Relaxed crystal structures

Ga4GeSi3O14 (P1), no spin, relaxed in r2SCAN:
{"group": "P1", "cell": {"a": 5.302, "b": 5.259, "c": 9.633, "alpha": 104.44, "beta": 104.08, "gamma": 95.14}, "sites": [["Si", "1a", 0.8854, 0.7452, 0.0211], ["Ga", "1a", 0.2298, 0.1036, 0.4751], ["Ga", "1a", 0.079, 0.2387, 0.979], ["Ga", "1a", 0.7225, 0.8898, 0.5196], ["Ga", "1a", 0.4993, -0.0004, 0.1998], ["Si", "1a", 0.9559, 0.4949, 0.2898], ["Si", "1a", 0.4685, 0.9867, 0.7958], ["Ge", "1a", -0.0184, 0.5095, 0.7017], ["O", "1a", 0.6642, 0.3325, 0.2379], ["O", "1a", 0.2928, 0.6934, 0.7485], ["O", "1a", 0.0324, 0.5261, 0.1322], ["O", "1a", 0.458, 0.9355, 0.3703], ["O", "1a", 0.9162, 0.5007, 0.8759], ["O", "1a", 0.4977, 0.0656, 0.6452], ["O", "1a", 0.1453, -0.015, 0.0936], ["O", "1a", 0.9535, 0.8011, 0.3865], ["O", "1a", 0.7735, 0.9628, 0.8884], ["O", "1a", 0.004, 0.182, 0.6131], ["O", "1a", 0.6283, 0.7578, 0.0784], ["O", "1a", 0.1732, 0.3683, 0.3858], ["O", "1a", 0.3514, 0.2066, 0.8984], ["O", "1a", 0.7264, 0.6032, 0.5913]]}
